Relaxed structures: amorphous C90N5Si5 at 2.710 g/cm³

A learned potential made each cell by melting and quenching, and DFT then relaxed it at 0 K.

A cell of the glass, at a fixed density (C88N4Si5), relaxed in r2SCAN+rVV10:
97
Lattice="9.1578 0 0 0 9.1578 0 0 0 9.1578" pbc="T T T"
C 8.007 7.515 0.009
C 8.692 2.141 0.073
C 4.844 8.25 0.123
C 6.332 1.885 0.214
N 1.151 3.924 0.191
C 6.666 4.91 0.235
C 4.067 5.189 0.326
C 7.772 6.061 0.473
C 3.551 8.553 0.594
C 1.977 1.771 0.704
C 5.074 1.912 0.757
C 0.734 2.649 0.811
C 5.343 5.217 0.845
C 7.389 8.505 0.815
C 7.491 2.406 0.881
C 1.848 6.43 0.865
C 7.355 3.877 1.127
N 5.918 8.398 1.056
C 3.163 5.924 1.171
C 7.973 0.145 2.013
C 7.87 5.973 2.008
C 1.187 6.989 1.996
C 3.103 8.828 2.044
C 2.381 1.212 2.058
C 7.963 1.713 2.14
C 4.737 2.075 2.146
C 8.086 4.486 2.099
C 5.301 5.727 2.199
C 5.601 8.8 2.344
C 0.197 2.492 2.354
C 3.892 6.037 2.451
C 9.092 6.651 2.578
C 3.409 2.088 2.652
C 6.486 6.146 2.801
C 2.208 7.676 2.866
C 4.314 8.826 2.933
C 1.172 1.487 2.963
C 8.973 3.865 2.976
C 6.839 9.144 3.09
C 5.693 2.244 3.173
C 6.981 1.591 3.353
Si 0.182 0.035 3.474
C 3.075 6.56 3.464
C 3.006 2.515 3.915
C 0.244 6.133 3.874
C 0.177 4.733 4.062
C 6.533 6.8 4.077
C 1.713 1.997 4.236
C 5.286 2.993 4.231
C 7.056 8.108 4.2
C 1.647 8.225 4.174
N 4.207 8.879 4.258
C 3.978 3.292 4.564
C 7.567 1.885 4.722
C 2.455 6.168 4.672
C 1.128 6.923 4.795
C 8.794 1.083 5.012
C 6.156 3.79 5.013
C 3.067 8.67 4.999
C 3.98 4.488 5.247
C 0.941 1.743 5.342
C 7.374 3.275 5.284
C 2.71 5.061 5.439
C 5.988 6.367 5.356
C 0.402 4.312 5.453
C 5.369 4.957 5.543
C 7.142 8.434 5.632
C 7.564 0.766 5.876
C 1.655 4.288 6.007
C 8.338 3.959 6.114
C 6.178 7.412 6.288
Si 8.958 7.485 6.254
C 3.269 8.496 6.369
C 1.329 2.004 6.698
C 1.827 3.243 7.014
Si 5.114 4.004 7.242
C 7.436 1.325 7.271
C 0.765 8.63 7.297
C 7.991 4.454 7.389
Si 4.713 7.638 7.373
C 2.224 8.193 7.4
N 4.962 2.21 7.56
C 3.452 6.126 7.565
C 0.823 0.937 7.69
C 2.271 6.748 7.708
C 6.295 1.777 7.947
C 6.721 4.457 7.979
C 8.636 1.442 8.09
C 3.602 4.746 8.154
C 0.082 7.573 8.316
C 2.342 3.666 8.353
C 1.166 6.462 8.63
Si 0.001 5.059 8.707
C 4.229 2.145 8.807
C 2.542 8.846 8.757
C 1.735 0.75 8.866
C 2.964 2.559 9.057

A cell of the glass, at a fixed density (C91N6Si5), relaxed in r2SCAN+rVV10:
102
Lattice="9.3112 0 0 0 9.3112 0 0 0 9.3112" pbc="T T T"
C 8.859 1.006 0.085
N 2.341 4.971 0.24
C 7.214 6.923 0.181
C 1.36 4.082 0.297
C 6.541 0.047 0.393
C 8.391 2.346 0.415
C 4.85 6.318 0.439
Si 6.496 1.872 0.533
C 1.236 8.434 0.534
C 1.269 7.012 1.041
C 2.463 6.167 1.111
C 6.056 6.513 1.059
C 3.709 6.978 1.124
C 2.428 9.149 1.083
C 0.063 0.112 1.17
C 0.123 6.414 1.265
C 8.202 7.188 1.31
C 3.618 8.457 1.357
C 2.107 1.053 1.701
C 9.074 2.612 1.722
C 0.667 3.875 1.663
C 9.208 5.131 1.836
C 6.966 9.305 1.833
C 8.308 8.604 1.889
C 0.633 1.261 2.063
C 4.561 9.088 2.197
C 3.137 1.786 2.286
C 6.777 1.704 2.373
C 3.311 6.129 2.353
C 4.368 1.13 2.524
C 6.197 6.867 2.499
C 4.325 5.146 2.624
C 7.682 6.67 2.646
C 2.941 3.137 2.654
C 8.169 5.238 2.702
C 5.879 8.472 2.666
C 1.69 3.838 2.817
C 7.999 2.688 2.877
C 4.112 3.849 2.9
C 7.429 4.09 3.074
C 5.494 1.801 3.273
C 8.404 7.882 3.341
C 5.512 5.722 3.392
C 0.457 1.309 3.574
C 6.218 4.347 3.559
C 5.175 3.275 3.745
C 0.437 7.62 3.862
C 8.903 2.279 4.049
C 1.502 4.466 4.032
C 6.319 8.971 3.977
C 1.473 8.537 4.087
Si 3.172 6.275 4.243
C 1.293 0.619 4.422
C 5.854 0.913 4.405
C 7.559 8.544 4.382
N 4.889 6.295 4.615
C 2.604 7.933 4.611
C 0.327 5.163 4.706
N 2.652 4.682 4.867
C 0.49 6.569 4.878
C 4.683 3.296 5.199
C 9.223 2.898 5.287
C 8.786 4.347 5.528
C 3.32 8.618 5.539
C 1.78 1.223 5.642
C 6.28 1.456 5.584
C 3.471 3.78 5.621
C 8.017 9.004 5.617
C 5.316 7.016 5.718
C 1.051 2.431 6.037
C 4.435 8.045 6.116
C 2.93 0.5 6.244
C 7.329 0.778 6.196
C 5.659 2.687 6.169
C 7.637 4.722 6.249
C 0.464 7.222 6.16
C 9.049 8.373 6.349
C 6.35 7.011 6.717
C 6.772 3.616 6.85
C 7.338 6.006 7.038
C 3.048 3.521 7.109
C 1.554 3.17 7.235
C 4.822 8.781 7.23
C 3.896 0.593 7.343
C 7.917 1.424 7.297
N 2.401 6.364 7.29
C 1.357 7.085 7.347
C 7.763 2.741 7.501
Si 4.42 2.288 7.665
C 6.007 8.095 7.671
C 0.029 8.829 7.66
Si 3.213 5.158 8.004
C 8.799 0.685 8.105
C 0.975 8.126 8.34
C 0.802 3.524 8.366
C 7.655 5.887 8.412
Si 6.114 4.285 8.502
C 8.589 3.356 8.591
C 4.821 5.531 8.622
C 6.642 8.233 8.917
N 5.314 2.82 9.071
N 7.797 4.581 9.051

A cell of the glass, at a fixed density (C88N4Si5), relaxed in r2SCAN+rVV10:
97
Lattice="9.1578 0 0 0 9.1578 0 0 0 9.1578" pbc="T T T"
C 0.187 3.332 0.036
N 6.518 2.133 0.126
C 7.465 1.166 0.18
C 3.697 0.288 0.266
C 3.3 6.814 0.368
Si 7.524 3.526 0.502
C 2.041 7.635 0.465
C 6.777 6.738 0.629
N 4.79 3.982 0.705
C 0.578 5.762 0.663
C 7.845 7.592 0.704
C 1.333 1.443 0.983
Si 5.022 2.314 0.955
C 1.019 2.799 1.088
C 4.416 7.323 1.102
C 4.495 8.688 1.224
C 7.92 0.68 1.451
C 5.569 6.566 1.615
C 8.257 8.521 1.782
C 1.778 7.938 1.906
Si 5.602 4.768 1.994
C 0.725 5.784 2.048
C 2.077 1.15 2.115
C 5.221 0.128 2.347
C 7.785 3.028 2.284
C 1.541 3.402 2.278
C 8.059 1.667 2.456
C 5.2 1.511 2.647
C 2.384 9.04 2.58
C 1.308 4.713 2.807
C 0.891 7.102 2.802
C 2.252 2.315 2.892
C 7.109 5.103 3.008
C 8.96 8.171 3.017
C 5.599 6.972 3.101
C 7.814 3.946 3.331
C 5.693 8.403 3.318
N 4.787 4.166 3.493
C 8.591 1.296 3.66
C 6.727 6.178 3.749
C 4.193 6.55 3.743
C 2.921 8.86 3.843
C 5.443 1.879 3.998
C 4.019 5.187 3.954
C 1.793 5.321 4.016
C 1.763 6.709 3.976
C 9.039 -0.001 4.053
C 3.05 7.389 4.079
C 2.687 2.173 4.188
C 5.154 3.215 4.453
C 8.192 3.548 4.643
C 6.039 8.741 4.614
C 2.972 0.828 4.718
C 8.629 2.221 4.708
C 2.892 4.759 4.83
C 5.814 0.907 5.006
C 2.675 3.302 5.03
C 6.986 6.461 5.093
C 0.197 0.194 5.511
C 6.605 7.759 5.506
C 8.972 1.496 5.845
C 5.22 3.516 5.844
C 7.789 4.184 5.87
C 3.098 0.714 6.112
C 7.351 5.476 6.091
C 3.397 5.26 6.205
C 6.174 1.241 6.346
C 2.146 3.033 6.253
C 6.217 2.655 6.556
C 4.556 4.545 6.604
C 0.297 7.105 6.579
C 0.721 8.514 6.603
C 7.154 8.19 6.712
C 2.392 1.738 6.799
C 7.481 3.139 6.876
Si 2.61 8.32 6.938
C 6.97 0.334 7.105
C 1.245 3.747 7.069
C 2.826 6.35 7.124
C 8.555 2.085 7.162
C 8.149 7.23 7.358
C 7.338 6.021 7.451
C 1.263 6.323 7.462
C 0.946 4.938 7.664
C 1.601 1.671 7.917
C 0.584 2.711 7.887
C 8.061 0.868 7.996
C 0.098 9.087 8.137
Si 4.971 4.952 8.379
C 3.584 6.145 8.4
C 6.621 5.796 8.609
C 8.778 7.74 8.672
C 1.322 0.626 8.848
C 2.484 8.814 8.816
C 0.897 6.925 8.944
C 0.491 4.712 8.957
N 3.931 1.509 9.136
